Relaxed surfaces of In2O3 (Pbcn)

Miller indices refer to the conventional cell with roughly a = 8.0 Å, b = 5.5 Å, c = 5.6 Å. A slab's termination, or an adsorbate's site, needn't be the most stable one. Unless it was free, the lattice is the bulk crystal's, which may come from another functional.

A (121) slab (40 In and 60 O atoms), relaxed in r2SCAN:
100
Lattice="9.7504 0 0 -3.2923 10.7078 0 0 0 25.7302" pbc="T T F"
O 8.855 1.724 7.339
O 4.36 8.802 7.253
O 7.012 7.674 7.634
In 5.625 10.397 7.726
O 2.583 2.512 7.949
O 3.348 5.983 7.946
O 5.364 2.236 8.024
In 7.77 5.806 7.956
In 2.568 9.545 7.989
In 4.07 3.997 8.084
O 0.63 10.087 8.057
O 5.862 5.141 8.444
In -0.986 8.717 8.414
O -2.191 10.456 8.355
In 0.624 2.749 8.47
O -0.137 6.755 8.554
In 5.086 7.239 8.63
O -1.152 4.066 8.677
In 7.306 2.275 8.799
O 7.207 0.135 8.998
In 3.925 1.241 9.249
In 2.28 6.3 9.697
O 2.476 8.422 9.726
O 1.334 4.355 9.933
O -0.311 1.741 10.122
O 4.113 3.473 10.192
O 5.77 8.948 10.238
In -0.486 5.454 10.378
O 7.296 6.216 10.521
O -1.012 8.939 10.531
In -2.503 10.674 10.456
O 4.297 6.417 10.564
In 5.748 4.72 10.721
O 2.489 1.197 10.827
O 6.85 2.847 10.835
O 5.149 0.171 10.937
In 3.906 9.766 10.895
In 0.968 8.901 11.337
O 0.913 6.764 11.365
In 2.441 3.313 11.471
In 7.247 7.945 11.772
In 8.753 2.428 12.003
O -0.685 4.525 12.219
O 7.831 0.458 12.37
In 5.789 1.624 12.367
O 2.92 8.584 12.458
O -2.449 10.131 12.541
In 4.009 6.751 12.668
O 2.636 5.031 12.778
O 5.528 5.075 12.841
O 0.993 2.357 12.889
O 3.885 2.401 12.952
In 2.512 0.681 13.062
O 5.678 8.009 13.189
O 0.309 9.556 13.273
In 0.732 5.809 13.363
O -1.31 6.974 13.36
O 7.206 2.908 13.511
In 7.519 5.004 13.727
In 5.733 10.195 13.958
In 4.081 4.119 14.26
O 5.608 0.668 14.365
In 2.261 9.239 14.394
O 1.372 7.261 14.793
In -0.677 8.374 14.835
O -0.329 4.585 14.895
O 4.032 6.235 14.904
In 0.774 2.712 15.01
O 2.224 1.015 15.166
O 8.976 1.216 15.209
O 4.242 9.201 15.199
In 5.732 7.466 15.274
In 7.007 1.978 15.352
O 2.408 3.96 15.539
O -2.541 9.192 15.493
O 6.833 5.691 15.608
O 5.188 3.077 15.797
In 4.241 1.132 16.033
O 0.753 9.718 16.004
In 2.597 6.191 16.481
O -0.685 7.297 16.733
In -0.785 5.158 16.931
In 1.435 0.193 17.1
O 7.673 3.367 17.054
O 6.658 0.677 17.177
O 0.659 2.292 17.286
In 5.897 4.684 17.26
In 4.215 9.423 17.316
O 5.42 7.684 17.375
In 2.451 3.435 17.646
O 1.158 5.196 17.707
O 2.599 8.053 17.674
In 0.661 8.595 17.741
O 3.173 1.449 17.784
In 8.501 1.626 17.774
O 3.939 4.92 17.781
In 7.355 7.742 18.005
O 5.968 10.466 18.096
O 7.417 5.708 18.391
O -1.13 9.338 18.477

A (312) slab (48 In and 72 O atoms), relaxed in r2SCAN:
120
Lattice="11.2025 0 0 -2.6212 12.0959 0 0 0 26.1023" pbc="T T F"
O 10.197 0.231 7.437
O 4.82 0.339 7.518
O -0.802 10.751 7.654
O 4.613 10.2 7.818
O 7.704 1.997 8.213
In 5.605 12.062 8.199
In 10.659 2.003 8.303
In 5.644 2.125 8.315
In 2.885 0.295 8.411
O 9.018 8.565 8.57
In 8.548 10.696 8.55
O 4.72 3.884 8.66
In 2.881 10.794 8.788
O 10.143 3.848 8.891
O 0.726 7.18 8.885
In -0.137 9.018 8.934
O 1.441 1.718 8.975
O 2.175 4.911 9.078
O 7.631 5.11 9.395
In 5.344 8.956 9.5
O 6.674 10.634 9.46
O 0.975 10.768 9.597
In 2.689 6.859 9.655
In 8.506 6.919 9.669
O 4.848 6.925 9.798
O 4.143 1.523 9.861
In 0.283 5.142 9.914
O 3.03 8.943 9.906
O 4.196 12.034 9.963
In 2.959 3.277 10.065
In 5.694 4.986 10.144
In 8.498 3.265 10.183
O 9.63 1.325 10.265
O -1.935 11.279 10.534
O 7.296 8.205 10.807
O 6.56 3.019 11.042
O -1.274 6.122 11.006
In 0.45 1.278 11.096
O -0.489 9.034 11.089
O 0.902 3.429 11.19
In 5.64 1.117 11.323
In 5.968 11.616 11.292
O 1.635 6.299 11.519
O 5.125 9.609 11.523
O 4.12 4.378 11.595
In 0.156 11.068 11.607
In 8.696 9.544 11.824
O 2.355 1 11.931
In 3.09 9.407 12.022
O 2.23 11.332 12.074
O 6.647 5.652 12.186
O 9.15 3.655 12.328
In 5.887 7.644 12.319
In 0.022 7.393 12.368
O 7.412 0.595 12.735
O 7.311 10.881 12.769
In 8.704 5.659 12.923
O 3.851 7.478 12.86
O 10.858 1.548 13.05
In 2.971 5.517 13.012
In 5.815 3.846 13.09
O 9.13 7.814 13.052
O 4.935 1.884 13.242
In 0.082 3.703 13.18
O -1.146 10.577 13.334
O 1.374 8.767 13.367
In 8.764 1.969 13.734
In 2.899 1.718 13.784
O -0.364 5.707 13.774
O 2.139 3.71 13.916
O 3.935 10.126 14.028
In 3.074 12.051 14.08
O 6.431 8.362 14.171
In -2.531 11.914 14.279
O 4.666 4.984 14.507
In 6.008 10.39 14.495
O 7.151 3.063 14.583
O 1.04 11.849 14.579
In 3.146 8.245 14.779
In 0.197 9.842 14.811
O 7.884 5.933 14.913
O 9.275 0.328 15.014
In 8.336 8.084 15.007
O 10.06 3.24 15.096
O 2.226 6.343 15.06
O 1.49 1.157 15.295
O 8.099 10.179 15.568
O -0.844 8.038 15.838
In 0.288 6.097 15.919
In 3.092 4.377 15.958
In 5.827 6.085 16.038
O 1.968 9.424 16.139
O 5.756 0.419 16.196
In 8.503 4.22 16.188
O 4.643 7.839 16.241
O 3.938 2.437 16.305
In 0.28 2.443 16.433
In 6.097 2.503 16.448
O 5.189 10.69 16.506
In 3.442 0.406 16.603
O -0.509 10.824 16.642
O 1.155 4.252 16.708
O 6.611 4.451 17.025
O 7.345 7.644 17.127
In 8.923 0.344 17.168
O 8.06 2.182 17.217
O 9.845 5.514 17.211
In 3.284 10.664 17.315
O 4.066 5.478 17.442
O 10.97 0.797 17.532
In 8.819 10.763 17.552
In 5.901 9.067 17.691
In 3.142 7.237 17.788
In 9.329 7.359 17.8
O 1.082 7.365 17.889
In 0.56 9.396 17.904
O 1.551 11.258 18.284
O 6.967 10.707 18.448
O 3.966 9.023 18.585
O -1.411 9.131 18.665

A (023) slab (56 In and 84 O atoms), relaxed in r2SCAN:
140
Lattice="7.9741 0 0 0 19.994 0 0 0 24.9232" pbc="T T F"
O 3.842 1.428 7.242
O 0.145 11.425 7.242
O 2.293 5.144 7.318
O 1.694 15.141 7.318
In 3.007 3.288 7.369
In 0.98 13.285 7.369
O 1.047 0.341 7.796
O 6.828 8.765 7.844
O 2.941 10.338 7.796
O 5.133 18.762 7.844
In 4.873 9.446 7.908
In 7.089 19.443 7.908
O 4.955 3.837 7.972
In 0.915 9.624 8.003
O 7.006 13.834 7.972
In 3.072 19.621 8.003
O 4.066 7.613 8.307
O 7.895 17.61 8.307
In 4.898 5.764 8.55
In 7.063 15.761 8.55
In 0.859 5.535 8.729
In 3.128 15.532 8.729
O 7.911 3.622 8.865
O 4.05 13.619 8.865
O 1.208 7.685 9.075
O 2.779 17.682 9.075
In 4.914 2.002 9.191
In 7.047 11.999 9.191
O 6.729 0.905 9.401
In 0.804 1.791 9.437
O 2.707 2.756 9.449
O 6.808 6.064 9.439
O 5.232 10.902 9.401
In 3.183 11.788 9.437
O 1.28 12.753 9.449
O 5.153 16.061 9.439
O 3.966 0.184 9.891
O 0.021 10.181 9.891
In 7.092 8.136 9.952
In 4.869 18.133 9.952
In 3.039 7.849 10.227
In 0.948 17.846 10.227
O 3.927 5.833 10.422
O 0.06 15.83 10.422
O 2.811 9.926 10.735
O 1.176 19.923 10.735
In 7.071 4.195 10.769
In 4.89 14.192 10.769
O 1.205 5.132 10.891
O 2.782 15.129 10.891
O 5.176 3.185 10.973
O 5.194 8.289 11.008
O 6.785 13.182 10.973
O 6.767 18.286 11.008
In 3.037 4.021 11.134
In 0.95 14.018 11.134
O 7.96 2.375 11.44
O 4.001 12.372 11.44
In 7.083 0.355 11.561
In 4.878 10.352 11.561
In 3.034 0.198 11.8
In 0.953 10.195 11.8
O 0.026 8.159 11.885
O 3.961 18.156 11.885
In 4.887 6.483 12.309
In 7.074 16.48 12.309
O 2.782 2.242 12.385
O 2.782 7.386 12.42
O 1.205 12.239 12.385
O 1.205 17.383 12.42
O 5.192 0.589 12.538
O 6.769 5.442 12.503
O 6.769 10.586 12.538
O 5.192 15.439 12.503
In 0.9 6.345 12.614
In 3.087 16.342 12.614
O 4.013 4.67 13.038
O 7.948 14.667 13.038
In 4.94 2.633 13.123
In 7.021 12.63 13.123
In 0.891 2.476 13.362
In 3.096 12.473 13.362
O 0.014 0.457 13.483
O 3.973 10.454 13.483
In 7.024 8.808 13.79
In 4.937 18.805 13.79
O 1.207 4.54 13.915
O 2.78 14.537 13.915
O 5.192 7.697 14.033
O 1.189 9.644 13.95
O 6.769 17.694 14.033
O 2.798 19.641 13.95
O 6.798 2.902 14.188
In 3.084 8.633 14.154
O 5.163 12.899 14.188
In 0.903 18.63 14.154
O 7.914 6.996 14.501
O 4.047 16.993 14.501
In 7.026 4.98 14.696
In 4.935 14.977 14.696
O 4.008 2.647 15.032
In 3.105 4.692 14.971
O 7.953 12.644 15.032
In 0.882 14.689 14.971
O 5.267 0.076 15.474
In 7.17 1.04 15.487
O 1.245 1.926 15.522
O 2.821 6.764 15.484
O 6.694 10.073 15.474
In 4.791 11.037 15.487
O 2.742 11.923 15.522
O 1.166 16.761 15.484
In 3.06 0.829 15.732
In 0.927 10.826 15.732
O 5.195 5.143 15.848
O 6.766 15.14 15.848
O 3.924 9.206 16.058
O 0.063 19.203 16.058
In 4.846 7.293 16.194
In 7.115 17.29 16.194
In 0.911 7.064 16.373
In 3.076 17.061 16.373
O 0.079 5.215 16.616
O 3.908 15.212 16.616
In 4.902 3.205 16.92
In 7.059 13.202 16.92
In 0.885 3.382 17.015
O 0.968 8.991 16.951
In 3.102 13.379 17.015
O 3.019 18.988 16.951
O 6.928 2.49 17.128
O 2.841 4.063 17.079
O 5.034 12.487 17.128
O 1.146 14.06 17.079
O 6.28 7.685 17.605
In 6.994 9.54 17.554
O 5.681 17.682 17.605
In 4.967 19.537 17.554
O 4.132 1.403 17.681
O 7.829 11.4 17.681

A (210) slab (32 In and 48 O atoms), relaxed in r2SCAN:
80
Lattice="5.6111 0 0 0 13.6119 0 0 0 26.8895" pbc="T T F"
O 3.05 1.937 6.642
O 4.237 12.125 7.528
O 1.499 9.283 7.593
O 4.19 8.685 7.723
In 2.715 3.569 7.82
In 3.219 0.368 7.886
In 2.67 7.337 7.937
In 3.113 10.467 7.875
O 0.765 6.598 8.093
O 0.697 3.43 8.424
O 3.539 5.412 8.393
O 1.422 0.191 9.04
In 0.179 8.481 9.053
O 3.567 2.435 9.357
In 5.555 5.19 9.358
In 0.126 12.054 9.353
In 5.604 1.779 9.474
O 2.185 11.275 9.706
O 4.348 13.602 9.715
O 2.3 8.011 10.055
O 4.972 10.244 10.142
O 5.057 7.103 10.63
O 1.521 4.826 10.872
In 3.065 6.285 11.026
In 2.996 9.781 11.041
In 2.657 13.124 10.961
O 4.324 4.5 11.133
In 2.789 3.013 11.212
O 0.727 2.166 11.396
O 0.633 12.675 11.642
O 3.423 1.174 12.128
O 1.424 9.456 12.425
O 3.451 11.681 12.352
In 0.268 4.107 12.535
In 0.221 7.616 12.57
In 5.485 10.894 12.562
O 4.248 9.061 12.695
In 5.481 0.74 12.766
O 2.27 6.785 12.949
O 2.303 3.62 13.316
O 5.109 5.823 13.573
O 5.076 2.659 13.941
In 2.675 8.703 14.123
O 1.443 0.383 14.194
In 3.026 1.828 14.319
In 2.679 12.161 14.328
In 3.074 5.336 14.354
O 0.645 11.374 14.538
O 4.229 13.599 14.464
O 0.617 8.269 14.761
O 3.439 10.38 15.248
O 3.533 7.278 15.494
In 5.594 6.43 15.678
O 1.518 4.943 15.756
In 0.19 13.275 15.848
In 0.259 3.158 15.864
In 5.463 9.931 15.928
O 4.327 4.617 16.017
O 2.251 2.341 16.259
O 2.166 12.811 16.747
O 5.106 1.432 16.835
O 1.543 9.453 17.175
O 4.991 11.78 17.184
In 2.798 7.664 17.415
In 2.75 4.253 17.531
O 0.762 7.008 17.532
In 2.931 11.001 17.537
In 2.984 0.962 17.837
O 4.228 9.252 17.849
O 0.734 4.031 18.496
O 3.503 6.014 18.465
O 3.571 2.845 18.796
In 5.475 2.106 18.952
In 0.414 9.075 19.004
In 0.307 12.588 19.014
In 5.521 5.874 19.069
O 1.384 0.758 19.166
O 4.305 0.16 19.297
O 1.431 10.93 19.361
O 0.244 7.506 20.247
